Relaxed structures: amorphous SiO2/HfO2 with an oxide layer of 75% Nd and 25% Ac

Each slab has the added oxide between SiO2 below and HfO2 above. Learned potentials melted, quenched and relaxed it. DFT then relaxed only its middle, for up to 12 steps.

A slab (Ac2Hf24Nd6O108Si24), relaxed in r2SCAN:
164
Lattice="10.5 0 0 0 10.5 0 0 0 30" pbc="T T F"
O 3.533 9.895 5.433
O 1.272 0.677 5.522
O 3.287 2.171 5.489
O 3.229 7.18 5.782
O 9.991 2.781 5.876
Si 2.821 0.724 6.036
O 2.45 4.68 6
O 9.232 0.253 6.225
O 5.011 3.895 6.177
Si 0.002 1.269 6.283
O 7.404 2.807 6.332
Si 3.462 3.5 6.396
Si 3.416 8.642 6.464
Si 2.376 6.126 6.694
Si 8.826 3.444 6.804
O 8.62 5.064 6.903
O 0.836 6.633 6.856
Si 6.089 3.212 7.18
O 1.993 8.897 7.26
O 4.726 8.61 7.397
O 7.237 9.408 7.351
Si 8.752 9.887 7.525
O 3.221 0.674 7.642
O 6.768 6.92 7.596
O 9.786 8.64 7.697
O 0.48 1.343 7.843
Si 0.744 7.982 7.786
O 5.498 1.942 8.002
O 3.233 3.182 7.995
Si 7.53 5.58 8.018
Si 6.188 8.374 8.014
O 6.457 4.384 8.231
O 3.021 6.167 8.209
O 9.069 2.975 8.346
Si 3.953 1.817 8.544
O 8.807 0.345 8.844
Si 9.789 1.639 8.903
O 1.123 7.603 9.312
O 8.228 5.846 9.493
Si 2.487 6.759 9.639
O 6.045 8.667 9.576
O 3.993 1.586 10.099
O 3.675 7.655 10.218
O 9.999 1.764 10.463
Nd 7.014 1.847 10.6
O 2.099 5.597 10.66
Si 4.936 8.483 10.761
O 8.682 3.825 11.085
Si 8.599 5.471 11.062
O 1.818 0.289 11.33
O 4.422 9.921 11.304
Si 3.305 0.692 11.389
O 10.106 5.946 11.519
Si 9.887 2.844 11.698
O 0.783 3.624 11.715
O 7.541 0.247 11.78
Si 1.051 5.216 11.834
O 5.696 7.807 11.972
O 7.502 5.925 12.149
O 6.051 2.922 12.157
O 3.906 1.516 12.666
O 9.342 2.147 12.986
Si 6.918 7.242 12.995
O 8.1 8.323 13.038
Nd 9.579 10.191 13.086
Si 4.837 2.807 13.205
O 4.101 4.264 13.152
O 1.705 5.489 13.27
Ac 5.896 10.082 13.61
Si 2.916 4.765 14.172
O 0.985 0.959 14.446
O 6.11 7.252 14.38
O 7.942 0.266 14.614
O 5.395 2.26 14.622
O 2.502 3.279 14.707
O 10.291 8.958 14.987
Si 1.276 2.377 15.251
Ac 8.274 3.035 15.304
O 3.335 5.777 15.306
O 0.048 3.352 15.456
O 4.622 9.838 15.559
O 8.066 5.303 16.112
Hf 0.83 10.218 16.117
Si 8.098 0.055 16.248
Nd 4.302 7.62 16.206
Nd 9.224 7.202 16.251
O 9.565 0.682 16.471
O 1.915 1.613 16.607
O 7.712 9.018 16.632
O 7.063 1.248 16.728
Nd 4.553 1.285 16.687
O 2.113 8.734 16.674
O 5.692 7.232 18.105
O 5.679 3.055 18.22
O 0.513 6.818 18.235
Nd 7.048 5.112 18.284
O 0.657 10.292 18.32
O 3.203 0.162 18.441
O 8.381 3.177 18.382
O 3.098 6.822 18.412
O 8.384 7.119 18.406
O 5.78 10.423 18.443
O 3.067 3.424 18.47
O 0.59 3.47 18.487
Hf 1.792 8.527 18.689
O 8.32 10.42 18.69
Hf 1.767 1.733 18.786
Hf 7.045 8.734 18.788
Hf 7.078 1.63 18.886
Hf 1.762 5.121 18.857
Hf 4.476 6.92 19.944
Hf 4.458 3.392 19.958
Hf 9.645 3.413 19.974
O 5.477 5.173 19.983
Hf 9.648 6.869 20.006
Hf 4.444 10.422 20.024
Hf 9.762 10.351 20.04
O 0.307 1.604 20.174
O 0.329 8.576 20.157
O 5.583 1.657 20.328
O 0.356 5.205 20.277
O 8.343 5.15 20.348
O 5.595 8.639 20.255
O 3.052 8.676 20.335
O 3.011 5.169 20.446
O 3.019 1.704 20.45
O 8.327 1.714 20.517
O 8.295 8.611 20.477
O 4.193 3.412 22.107
O 9.446 3.406 22.123
O 4.194 6.913 22.103
O 9.445 6.909 22.124
O 4.192 10.414 22.106
O 9.444 10.405 22.121
O 1.668 3.412 22.305
O 6.919 3.414 22.312
O 1.665 6.911 22.3
O 6.921 6.916 22.312
O 1.665 10.409 22.302
O 6.918 10.418 22.313
Hf 2.785 1.661 22.588
Hf 8.036 1.664 22.607
Hf 2.784 5.163 22.587
Hf 8.036 5.164 22.608
Hf 2.784 8.661 22.585
Hf 8.036 8.667 22.606
Hf 0.205 3.408 23.702
Hf 5.446 3.415 23.695
Hf 0.204 6.909 23.702
Hf 5.446 6.916 23.692
Hf 0.203 10.407 23.7
Hf 5.444 10.417 23.695
O 1.355 1.658 24.119
O 4.154 1.668 24.063
O 6.596 1.668 24.13
O 9.413 1.658 24.076
O 1.351 5.163 24.12
O 4.153 5.169 24.061
O 6.593 5.166 24.125
O 9.408 5.157 24.081
O 1.352 8.656 24.12
O 4.153 8.666 24.059
O 6.593 8.668 24.125
O 9.409 8.665 24.079

A slab (Ac2Hf24Nd6O108Si24), relaxed in r2SCAN:
164
Lattice="10.5 0 0 0 10.5 0 0 0 29" pbc="T T F"
O 6.418 1.572 5.014
O 6.151 4.342 5.04
O 4.098 6.416 5.015
O 1.29 6.825 5.059
O 8.534 3.008 5.187
O 9.166 7.465 5.159
O 7.341 9.453 5.321
O 0.769 2.7 5.586
Si 6.956 3.012 5.583
O 10.021 4.987 5.649
Si 5.498 5.743 5.647
O 6.619 6.899 5.591
O 4.811 10.078 5.579
Si 6.309 0.128 5.773
Si 10.364 6.546 5.789
Si 2.75 7.057 5.754
Si 7.791 7.989 5.874
O 2.642 0.963 6.044
Si 9.867 3.431 5.994
O 2.774 8.665 5.985
Si 3.431 10.082 6.408
Si 2.055 2.389 6.542
O 3.116 3.634 6.562
O 2.64 6.227 7.148
O 6.863 2.955 7.216
O 5.06 5.32 7.154
O 6.517 0.387 7.358
O 10.346 6.828 7.4
Si 3.524 4.917 7.507
O 8.091 8.083 7.481
O 9.66 3.035 7.569
O 3.594 10.123 8.014
O 1.585 2.335 8.1
Si 6.589 1.735 8.243
Si 9.029 7.041 8.32
O 8.13 5.674 8.494
Si 0.242 2.937 8.763
O 5.23 1.86 9.099
O 3.43 4.524 9.05
O 7.765 1.758 9.34
O 0.426 4.428 9.374
Si 3.386 9.636 9.539
O 1.915 8.98 9.749
O 8.998 10.034 9.733
Si 7.229 5.59 9.819
O 9.24 7.474 9.837
O 10.327 1.856 9.873
O 4.426 8.44 9.883
O 6.421 6.905 10.145
Si 8.934 1.075 10.209
O 3.526 0.48 10.496
Si 4.737 1.608 10.639
O 7.114 4.328 10.678
Si 3.59 4.504 10.663
O 1.114 6.618 10.74
Si 0.773 5.04 10.843
Si 9.047 8.801 10.79
Si 5.037 7.364 10.946
O 4.324 3.131 11.135
O 4.263 5.918 11.063
Si 1.405 8.163 11.076
O 2.138 4.344 11.355
O 0.028 8.952 11.502
O 5.788 1.116 11.732
O 8.783 1.209 11.793
O 10.05 4.617 11.802
O 7.913 8.669 11.84
O 2.334 8.546 12.309
O 5.144 8.056 12.376
Nd 7.283 2.775 12.523
Nd 1.038 0.296 12.9
Si 10.075 4.339 13.438
Ac 6.775 9.798 13.596
O 0.216 2.843 13.712
O 8.507 4.255 13.973
Hf 3.658 8.16 13.96
O 0.148 5.672 14.112
O 3.428 6.287 14.143
O 2.706 10.355 14.246
O 7.53 1.55 14.371
O 10.297 9.795 14.367
O 8.149 8.322 15.085
O 5.267 8.563 15.081
Nd 9.395 2.108 15.528
Si 9.487 9.091 15.598
Nd 8.467 6.036 15.713
Ac 1.826 5.958 15.777
O 2.651 8.24 15.816
O 4.319 0.664 16.323
Hf 2.55 10.247 16.256
O 10.086 4.268 16.415
O 10.21 7.801 16.387
O 9.166 10.443 16.477
O 1.03 1.081 16.713
O 6.466 5.783 16.855
Nd 5.216 7.809 17.286
O 3.711 6.03 17.958
Nd 5.176 4.214 18.079
O 1.115 9.305 18.089
O 3.617 9.538 18.083
Hf 10.309 0.439 18.245
Hf 4.898 0.74 18.181
O 3.655 2.448 18.153
O 9.352 2.388 18.207
O 1.064 5.983 18.204
O 8.984 6.011 18.192
O 6.436 2.085 18.426
Hf 10.244 4.34 18.377
O 6.318 9.825 18.421
O 9.12 9.255 18.531
Hf 10.394 7.671 18.57
O 6.574 7.474 19.397
O 1.332 3.885 19.466
O 1.284 0.8 19.679
Hf 7.888 2.516 19.695
O 6.667 4.283 19.75
Hf 2.626 6.011 19.671
Hf 2.481 9.371 19.73
Hf 2.58 2.408 19.79
Hf 7.718 5.957 19.797
Hf 7.63 9.224 19.759
O 1.285 7.689 20.03
O 3.913 0.649 20.174
O 8.695 0.667 20.154
O 9.138 4.188 20.174
O 3.787 4.263 20.206
O 3.761 7.694 20.207
O 9.053 7.57 20.285
O 2.629 2.428 21.864
O 7.879 2.428 21.867
O 2.629 5.93 21.864
O 7.879 5.929 21.866
O 2.63 9.428 21.864
O 7.879 9.427 21.866
O 5.158 2.428 22.062
O 10.406 2.425 22.066
O 5.158 5.927 22.061
O 10.407 5.925 22.064
O 5.157 9.428 22.061
O 10.407 9.426 22.063
Hf 4.046 0.679 22.348
Hf 4.046 4.178 22.347
Hf 4.045 7.677 22.346
Hf 9.296 0.674 22.351
Hf 9.295 4.175 22.352
Hf 9.295 7.675 22.352
Hf 1.382 2.425 23.451
Hf 6.631 2.426 23.452
Hf 1.382 5.924 23.451
Hf 6.632 5.926 23.451
Hf 1.383 9.424 23.45
Hf 6.631 9.427 23.451
O 2.679 0.677 23.82
O 7.928 0.676 23.824
O 2.678 4.177 23.819
O 7.927 4.178 23.825
O 2.679 7.678 23.822
O 7.928 7.678 23.826
O 0.237 0.674 23.877
O 5.486 0.678 23.873
O 0.237 4.175 23.879
O 5.486 4.178 23.875
O 0.239 7.675 23.876
O 5.487 7.678 23.873

A slab (Ac2Hf24Nd6O108Si24), relaxed in r2SCAN:
164
Lattice="10.5 0 0 0 10.5 0 0 0 30" pbc="T T F"
O 5.259 4.156 5.532
O 2.559 4.74 5.463
O 4.433 6.752 5.476
O 10.474 4.151 5.799
Si 4.066 5.213 5.91
O 2.59 8.597 5.909
O 5.955 1.586 6.017
O 5.133 9.379 5.972
O 7.864 3.404 6.21
O 10.284 9.016 6.187
Si 4.122 8.143 6.315
Si 6.244 3.152 6.396
Si 1.242 4.993 6.414
O 0.971 6.608 6.445
O 7.634 10.082 6.473
Si 6.064 0.06 6.631
Si 1.165 8.214 6.617
Si 9.262 3.897 6.874
Si 8.955 9.348 7.113
O 3.843 5.244 7.509
O 9.126 5.378 7.516
O 8.441 7.936 7.687
O 5.896 3.523 7.942
O 4.256 7.725 7.914
O 1.379 4.453 7.966
O 5.434 0.229 8.13
O 9.848 2.943 8.089
O 1.408 8.662 8.15
O 6.817 6.023 8.29
O 9.446 10.3 8.327
Si 8.358 6.497 8.366
Si 3.867 6.323 8.703
Si 6.134 4.733 9.004
Si 0.545 3.571 9.063
Si 1.649 8.051 9.611
O 7.39 9.696 9.623
Si 5.79 10.001 9.637
O 4.845 5.51 9.702
O 2.67 6.792 9.662
Si 8.75 0.024 9.801
O 1.242 2.366 9.869
O 8.608 6.386 9.936
O 0.306 7.344 10.095
O 0.18 4.664 10.192
O 5.092 8.674 10.214
O 6.957 4.267 10.304
O 8.419 1.484 10.482
Si 10.014 6.08 10.598
O 1.855 9.206 10.71
O 5.654 0.63 10.819
O 3.228 1.127 10.888
O 9.736 9.801 10.853
Si 1.896 1.901 11.295
Si 0.62 9.722 11.661
Si 4.42 0.623 11.873
Si 6.816 4.751 11.882
Si 8.485 2.131 12.002
O 9.939 2.872 12.006
O 1.079 0.733 12.156
O 9.974 5.896 12.178
Nd 5.132 7.483 12.195
O 2.17 3.204 12.261
O 7.317 6.24 12.315
O 5.284 4.82 12.358
O 7.603 3.468 12.556
Hf 0.532 4.222 12.819
O 4.312 9.762 12.79
O 4.576 1.73 13.035
O 0.393 8.833 12.968
O 8.241 1.151 13.248
O 3.285 6.438 13.312
Nd 9.025 7.326 13.805
Nd 4.298 3.775 14.033
O 6.637 8.427 14.04
O 0.741 6.076 14.277
O 0.182 3.435 14.546
Si 2.348 6.42 14.6
Nd 5.575 0.378 14.723
Ac 1.506 9.947 14.908
O 5.985 2.685 15.038
Nd 8.226 2.623 15.113
O 9.938 8.738 15.434
O 2.607 5.035 15.492
O 8.903 5.439 15.513
O 5.959 6.254 15.488
O 2.43 7.772 15.502
Si 6.235 7.877 15.52
O 3.518 1.014 15.917
O 7.589 0.51 15.99
Hf 0.318 4.861 16.022
O 5.07 8.767 16.182
O 7.606 7.89 16.471
O 0.044 0.487 16.692
Hf 8.878 9.712 16.71
Hf 7.335 5.673 16.934
O 10.105 3.303 17.064
O 7.208 3.653 17.216
Si 3.425 0.941 17.522
O 1.063 6.099 17.499
Ac 3.55 7.355 17.747
O 2.663 10.052 17.939
O 4.997 0.84 18.19
Hf 0.126 1.839 18.218
O 2.321 2.049 18.162
O 5.747 6.04 18.204
O 8.875 5.783 18.335
O 8.637 1.136 18.497
O 9.461 8.903 18.548
Hf 6.611 2.33 18.564
Hf 10.449 7.117 18.753
O 4.919 3.312 19.182
O 1.543 8.095 19.359
O 7.02 9.125 19.517
O 0.158 3.336 19.735
O 7.371 3.548 19.906
Hf 5.663 5.057 19.929
O 3.983 8.763 19.88
Hf 8.638 10.199 19.927
Hf 9.051 4.632 20.027
Hf 2.155 9.841 19.952
Hf 5.379 10.104 19.961
O 0.306 0.441 20.132
Nd 2.627 3.465 20.096
O 3.745 5.599 20.31
O 7.009 0.966 20.449
O 3.585 0.873 20.502
O 10.466 6.12 20.456
O 7.343 5.999 20.561
O 1.951 4.791 22.092
O 5.452 4.792 22.092
O 8.954 4.791 22.091
O 1.953 10.04 22.093
O 5.451 10.041 22.093
O 8.954 10.041 22.094
O 1.952 2.066 22.285
O 5.452 2.067 22.288
O 8.95 2.067 22.285
O 1.951 7.318 22.284
O 5.452 7.318 22.287
O 8.952 7.317 22.285
Hf 0.2 0.952 22.575
Hf 3.701 0.951 22.576
Hf 7.201 0.952 22.576
Hf 0.201 6.202 22.574
Hf 3.701 6.203 22.574
Hf 7.201 6.203 22.575
Hf 1.952 3.537 23.675
Hf 5.452 3.538 23.675
Hf 8.952 3.538 23.675
Hf 1.952 8.787 23.676
Hf 5.453 8.788 23.677
Hf 8.953 8.787 23.677
O 0.201 4.832 24.048
O 3.701 4.832 24.048
O 7.204 4.831 24.048
O 0.201 2.391 24.098
O 3.702 2.391 24.101
O 7.201 2.39 24.103
O 0.202 7.64 24.1
O 3.701 7.64 24.1
O 7.202 7.639 24.102
O 0.203 10.082 24.05
O 3.702 10.082 24.051
O 7.202 10.08 24.05

A slab (Ac2Hf24Nd6O108Si24), relaxed in r2SCAN:
164
Lattice="10.5 0 0 0 10.5 0 0 0 30" pbc="T T F"
O 8.712 0.802 5.471
O 3.571 0.845 5.638
O 0.924 1.578 5.585
O 3.072 6.178 5.627
O 9.361 3.34 5.713
O 2.744 3.464 5.726
O 8.337 8.736 5.912
O 6.132 10.405 5.869
O 0.664 5.128 6.034
Si 9.87 1.815 6.05
O 8.807 6.131 6.122
O 4.128 8.732 6.097
Si 2.43 1.911 6.155
Si 7.721 10.218 6.214
Si 2.249 4.91 6.275
Si 4.583 10.281 6.396
Si 9.651 4.77 6.456
Si 3.612 7.319 6.683
Si 8.448 7.494 6.953
O 4.711 6.505 7.561
O 7.008 7.413 7.646
O 9.931 1.533 7.654
O 2.352 7.602 7.692
O 2.51 1.845 7.782
O 7.852 10.403 7.827
O 2.392 4.998 7.9
O 4.439 0.126 7.999
O 9.295 4.494 8.029
O 9.434 7.773 8.23
O 7.606 2.42 8.323
O 6.715 4.896 8.411
Si 6.062 6.389 8.421
Si 8.604 1.15 8.508
Si 2.115 6.365 8.731
Si 3.667 1.329 8.8
Si 7.96 3.932 8.781
O 4.771 2.489 9.176
O 0.754 6.596 9.524
Si 9.864 7.38 9.745
O 5.844 7.015 9.895
O 8.86 0.828 10.028
O 3.139 6.075 9.992
O 3.013 0.773 10.139
O 8.291 3.837 10.33
O 8.85 6.349 10.466
Si 5.325 2.864 10.62
O 9.998 8.644 10.775
O 4.239 9.042 10.803
Si 5.31 7.873 11.177
O 4.589 4.131 11.27
Si 8.88 4.967 11.342
O 6.25 1.903 11.373
Si 3.626 5.534 11.415
Si 3.237 10.21 11.383
O 10.431 4.612 11.736
O 1.814 9.5 11.694
Nd 7.815 0.083 11.812
O 6.494 8.565 12.032
O 4.516 6.716 12.052
Si 0.309 9.138 12.144
O 2.476 4.996 12.427
O 3.771 0.575 12.601
O 7.89 4.894 12.552
O 9.992 10.348 12.841
Si 0.966 4.524 12.976
O 0.406 7.883 13.18
O 1.236 3.07 13.601
Nd 3.634 2.56 13.739
O 7.223 0.121 14.136
O 8.555 6.992 14.114
O 6.068 2.569 14.223
O 0.406 5.5 14.174
Si 10.142 6.998 14.324
Nd 6.624 8.213 14.477
Nd 7.339 4.611 14.616
O 5.429 6.16 14.636
Si 7.066 1.508 14.943
Nd 0.41 1.194 15.059
O 8.555 2.212 15.205
O 2.757 1.392 15.414
O 4.016 3.997 15.629
O 0.019 7.365 15.849
Si 4.566 5.523 15.903
O 5.421 9.387 16.072
O 0.681 9.795 16.195
O 8.812 4.953 16.358
O 3.294 6.409 16.392
O 6.569 1.568 16.534
O 7.727 7.846 16.757
O 5.887 5.332 16.895
Ac 3.041 8.865 16.954
Nd 4.304 2.001 17.091
Ac 0.808 5.33 17.116
O 8.455 10.395 17.13
O 10.447 2.291 17.331
Hf 9.873 8.82 17.346
Hf 8.444 2.039 17.497
Hf 7.65 5.906 17.659
Hf 6.589 9.389 17.675
O 1.262 7.676 18.232
O 2.821 0.533 18.296
O 9.487 6.703 18.33
O 5.314 7.83 18.271
O 7.711 3.794 18.456
O 5.334 0.192 18.577
O 2.126 3.552 18.612
O 0.093 10.388 18.716
O 4.952 3.34 18.877
Hf 1.283 1.659 18.972
O 8.332 8.945 19.37
O 8.037 1.502 19.465
O 7.217 6.41 19.702
O 3.174 5.946 19.882
Hf 5.091 7.082 20.034
O 3.118 8.789 19.971
Hf 4.101 0.124 20.138
Hf 6.602 3.284 20.051
Hf 3.504 3.827 20.144
Hf 1.711 7.363 20.134
Hf 9.303 0.081 20.2
Hf 9.027 7.157 20.226
O 2.89 1.86 20.411
O 0.143 1.629 20.64
O 0.222 5.893 20.552
O 5.423 4.975 20.713
O 0.06 8.66 20.737
O 5.564 1.749 20.771
O 5.522 8.885 20.769
O 4.078 0.068 22.334
O 9.331 0.062 22.333
O 4.079 3.556 22.326
O 9.333 3.574 22.325
O 4.084 7.045 22.331
O 9.336 7.073 22.324
O 1.357 0.064 22.539
O 6.603 0.066 22.529
O 1.356 3.567 22.527
O 6.608 3.565 22.513
O 1.363 7.068 22.524
O 6.609 7.061 22.515
Hf 0.244 1.817 22.817
Hf 5.487 1.816 22.815
Hf 0.243 5.319 22.811
Hf 5.488 5.311 22.809
Hf 0.244 8.814 22.822
Hf 5.495 8.81 22.813
Hf 2.828 0.063 23.923
Hf 8.075 0.066 23.913
Hf 2.828 3.563 23.914
Hf 8.072 3.569 23.905
Hf 2.827 7.059 23.916
Hf 8.077 7.064 23.905
O 1.677 1.817 24.348
O 4.118 1.816 24.291
O 6.925 1.822 24.338
O 9.364 1.823 24.279
O 1.674 5.317 24.343
O 4.117 5.302 24.285
O 6.923 5.316 24.335
O 9.364 5.323 24.276
O 4.119 8.806 24.279
O 6.928 8.812 24.337
O 9.367 8.815 24.289
O 1.679 8.809 24.353

A slab (Ac2Hf24Nd6O108Si24), relaxed in r2SCAN:
164
Lattice="10.5 0 0 0 10.5 0 0 0 30" pbc="T T F"
O 4.519 5.859 5.403
O 6.736 7.377 5.542
O 4.384 8.617 5.505
O 4.951 3.143 5.738
O 5.227 0.574 5.94
O 8.844 5.83 5.88
Si 5.155 7.275 5.926
O 8.979 3.137 6.079
O 2.621 10.382 6.192
O 0.638 4.596 6.337
Si 4.517 4.554 6.394
Si 4.161 9.939 6.411
Si 8.043 7.101 6.477
O 9.036 8.365 6.539
O 8.569 0.456 6.586
O 1.422 2.11 6.647
Si 9.541 4.578 6.596
Si 5.426 1.963 6.755
Si 8.461 1.982 7.101
O 3.075 4.313 7.088
Si 1.598 0.597 7.228
Si 1.624 3.633 7.201
O 6.899 2.22 7.32
Si 9.264 9.726 7.375
O 0.322 10.137 7.42
O 5.689 4.797 7.501
O 5.017 7.252 7.553
O 7.51 6.721 7.975
O 4.508 1.939 8.109
O 4.37 9.854 8.051
O 9.303 4.631 8.23
Si 6.006 6.187 8.273
O 9.339 2.092 8.482
O 2.257 0.732 8.706
O 1.1 3.578 8.754
O 8.564 9.489 8.843
Si 3.866 0.668 8.892
Si 10.008 3.449 9.115
O 5.757 6.033 9.83
O 4.401 0.645 10.398
Si 8.699 9.867 10.408
O 9.66 3.463 10.707
O 10.25 10.277 10.736
O 7.701 0.489 10.973
O 8.426 8.401 11.133
O 1.086 8.049 11.487
O 2.2 0.041 11.68
Nd 4.658 6.19 11.682
Si 0.861 9.599 11.691
Si 3.605 0.737 11.794
O 2.788 4.889 11.777
O 3.698 2.317 12.2
O 1.162 2.722 12.193
O 5.994 8.407 12.151
Si 10.174 3.403 12.277
Nd 6.827 1.927 12.429
Si 2.552 3.482 12.51
Si 7.584 8.154 12.464
O 3.559 8.013 12.819
O 4.619 0.038 12.873
O 6.695 4.182 12.969
O 10.286 4.817 12.98
O 7.66 6.653 13.05
O 9.192 2.315 13.137
Si 4.819 8.915 13.19
O 0.383 9.809 13.264
Ac 1.28 6.64 13.355
O 8.11 9.304 13.518
Si 6.767 5.511 13.887
O 5.225 6.065 13.958
O 2.697 3.832 14.083
Si 9.596 9.454 14.197
O 7.289 1.48 14.64
O 5.373 8.84 14.69
Si 8.901 1.832 14.765
O 9.947 7.995 14.777
O 9.528 0.307 15.121
O 7.195 5.612 15.455
O 4.182 1.153 15.687
Hf 3.204 2.838 15.695
O 2.662 7.162 15.661
O 9.348 2.919 15.799
O 1.6 1.887 16.121
Nd 5.043 6.979 16.168
Nd 2.268 10.184 16.2
Nd 6.102 10.451 16.19
Nd 8.896 6.767 16.497
O 0.627 5.823 16.73
Si 1.657 7.045 16.916
O 7.309 8.498 16.908
O 3.602 4.201 17.048
O 0.771 8.44 17.043
O 4.127 9.084 16.959
Ac 0.277 3.474 17.711
O 8.778 5.024 18.356
O 2.457 7.098 18.391
O 5.782 2.312 18.636
O 5.802 4.872 18.647
O 2.159 10.037 18.604
O 5.806 10.134 18.623
O 8.9 2.295 18.676
O 2.442 2.401 18.704
O 5.606 7.545 18.696
O 9.214 7.571 18.744
O 9.197 10.086 18.664
Hf 4.144 3.539 18.908
Hf 7.47 8.88 18.983
Hf 0.322 8.989 19.034
Hf 4.044 8.969 18.979
Hf 7.423 3.656 19.086
O 0.544 5.169 19.898
Hf 9.227 6.109 20.14
Hf 2.173 1.114 20.219
Hf 9.226 1.061 20.231
O 3.794 5.088 20.175
Hf 5.695 6.221 20.2
Hf 5.754 0.995 20.251
Hf 2.158 6.244 20.277
O 3.973 10.422 20.381
O 0.473 10.39 20.455
O 7.476 10.361 20.473
O 7.489 5.061 20.567
O 3.892 7.64 20.636
O 7.4 7.589 20.602
O 0.541 7.661 20.608
O 0.446 2.339 20.669
O 4.062 2.413 20.704
O 7.404 2.402 20.732
O 2.214 1.236 22.343
O 5.706 1.234 22.344
O 9.201 1.234 22.345
O 2.21 6.492 22.318
O 5.704 6.487 22.322
O 9.202 6.489 22.319
O 2.211 3.762 22.528
O 5.706 3.76 22.538
O 9.207 3.759 22.534
O 2.213 9.019 22.516
O 5.715 9.017 22.519
O 9.21 9.017 22.517
Hf 0.459 2.648 22.826
Hf 3.958 2.644 22.83
Hf 7.455 2.646 22.831
Hf 0.461 7.902 22.796
Hf 3.962 7.9 22.798
Hf 7.461 7.899 22.8
Hf 2.21 5.24 23.907
Hf 5.706 5.24 23.914
Hf 9.208 5.24 23.909
Hf 2.214 10.478 23.92
Hf 5.713 10.478 23.923
Hf 9.211 10.478 23.922
O 0.46 1.273 24.295
O 3.96 1.272 24.305
O 7.455 1.274 24.306
O 0.46 4.093 24.343
O 7.458 4.093 24.349
O 0.457 6.532 24.268
O 3.956 6.532 24.275
O 7.455 6.532 24.277
O 0.462 9.33 24.334
O 3.964 9.328 24.334
O 7.465 9.329 24.34
O 3.955 4.09 24.35

A slab (Ac2Hf24Nd6O108Si24), relaxed in r2SCAN:
164
Lattice="10.5 0 0 0 10.5 0 0 0 29" pbc="T T F"
O 7.79 6.24 5.069
O 4.939 6.402 5.121
O 10.41 6.859 5.059
O 6.233 4.165 5.294
O 9.533 4.225 5.4
O 2.525 7.428 5.444
O 0.733 9.463 5.431
O 2.498 0.951 5.609
Si 6.339 5.727 5.624
O 10.414 1.648 5.716
O 7.831 2.153 5.691
Si 9.263 5.832 5.652
Si 0.988 7.881 5.78
O 5.089 1.95 5.853
Si 1.001 0.464 6.057
Si 9.294 2.764 6.125
Si 6.422 2.822 6.162
Si 3.802 6.824 6.236
Si 3.625 1.691 6.521
O 2.949 3.075 7.008
O 6.349 5.993 7.231
O 4.55 7.909 7.201
O 3.467 5.588 7.269
O 9.305 6.053 7.276
O 0.857 7.606 7.382
O 1.061 4.887 7.619
O 0.977 0.293 7.663
O 9.174 3.035 7.749
O 6.599 3.22 7.749
O 7.126 8.416 7.706
O 3.947 0.714 7.754
Si 2.572 4.368 7.882
Si 5.906 7.375 7.936
Si 0.24 6.236 8.012
O 9.079 9.995 8.395
O 6.504 0.295 8.499
Si 7.905 3.385 8.726
Si 7.565 9.588 8.725
Si 4.921 0.419 8.997
Si 0.121 10.31 8.999
O 2.919 4.037 9.396
O 8.078 4.815 9.481
O 5.685 7.127 9.513
O 0.305 6.266 9.631
O 0.96 9.188 9.731
O 4.516 9.627 9.804
O 4.701 1.727 9.981
O 7.673 2.371 9.962
O 10.344 0.975 10.199
O 7.388 9.032 10.263
Nd 2.871 8.304 10.608
Si 6.416 7.79 10.794
Si 3.092 4.672 10.873
O 3.591 6.154 10.897
Si 8.148 5.269 11.02
Si 0.542 5.893 11.215
O 7.457 6.646 11.335
Si 4.512 2.082 11.524
Si 7.464 2.533 11.532
O 1.57 4.642 11.519
O 4.041 3.621 11.716
O 9.599 5.3 11.706
Si 9.976 0.737 11.768
O 7.454 4.101 11.987
O 1.037 7.155 12.019
O 6.085 1.894 12.108
O 5.684 8.317 12.084
O 9.465 9.773 12.139
O 8.634 1.68 12.222
O 3.594 1.179 12.473
O 2.873 9.188 12.7
Nd 7.079 10.026 12.784
O 0.612 1.189 12.859
Si 3.646 10.337 13.478
O 0.064 3.655 13.845
Ac 0.573 8.757 13.822
O 5.174 10.47 14.011
Si 0.669 2.177 14.209
Nd 8.63 4.595 14.347
O 9.967 6.512 14.542
O 2.191 2.516 14.622
Nd 1.95 5.019 14.608
O 8.106 10.206 14.696
O 2.896 10.466 14.946
O 2.298 7.201 15.131
O 10.161 1.569 15.332
O 7.252 2.833 15.441
Nd 4.37 1.893 15.496
Hf 8.265 1.123 15.954
O 3.654 4.1 16.066
O 10.367 8.773 16.159
O 8.277 5.548 16.434
O 0.558 4.922 16.47
Hf 9.981 6.729 16.5
Ac 3.229 8.645 16.677
O 6.365 0.307 16.825
Nd 6.928 4.112 17.692
O 8.848 0.136 17.753
O 5.002 2.505 17.75
O 8.94 2.785 17.829
O 1.22 7.551 17.795
O 5.483 8.156 17.832
O 1.793 2.519 17.935
O 8.661 7.999 17.908
O 1.769 10.243 17.917
Hf 3.469 3.907 18.044
Hf 0.016 9.371 18.123
Hf 7.05 9.452 18.07
Hf 0.22 3.844 18.156
O 4.772 5.353 18.368
O 1.957 4.92 18.943
O 10.024 5.661 18.864
Hf 1.953 1.158 19.437
O 7.068 5.703 19.375
Hf 5.338 6.933 19.422
O 3.761 0.249 19.494
Hf 5.269 1.509 19.541
Hf 8.786 1.543 19.484
Hf 1.565 6.734 19.538
O 6.966 0.313 19.551
Hf 8.611 6.865 19.58
O 0.008 0.374 19.655
O 3.395 7.599 19.791
O 7.013 2.838 19.887
O 3.561 2.822 19.952
O 10.389 2.943 19.993
O 10.46 8.104 19.976
O 6.984 8.206 19.986
O 1.731 1.687 21.617
O 5.229 1.685 21.617
O 8.73 1.686 21.618
O 1.728 6.936 21.618
O 5.23 6.936 21.62
O 8.73 6.936 21.62
O 1.733 4.212 21.81
O 5.229 4.211 21.813
O 8.731 4.209 21.816
O 1.731 9.461 21.813
O 5.232 9.461 21.812
O 8.729 9.46 21.817
Hf 3.481 3.097 22.102
Hf 6.979 3.098 22.102
Hf 10.482 3.097 22.101
Hf 3.48 8.348 22.102
Hf 6.98 8.347 22.106
Hf 10.48 8.347 22.104
Hf 1.732 0.434 23.2
Hf 5.231 0.432 23.2
Hf 8.73 0.432 23.202
Hf 1.732 5.681 23.2
Hf 5.23 5.682 23.202
Hf 8.731 5.682 23.202
O 3.48 1.725 23.573
O 6.976 1.724 23.572
O 10.481 1.724 23.571
O 3.481 4.534 23.629
O 6.979 4.535 23.626
O 10.483 4.532 23.626
O 3.477 6.975 23.572
O 6.98 6.974 23.578
O 10.48 6.972 23.575
O 3.482 9.785 23.626
O 6.979 9.785 23.631
O 10.481 9.784 23.627
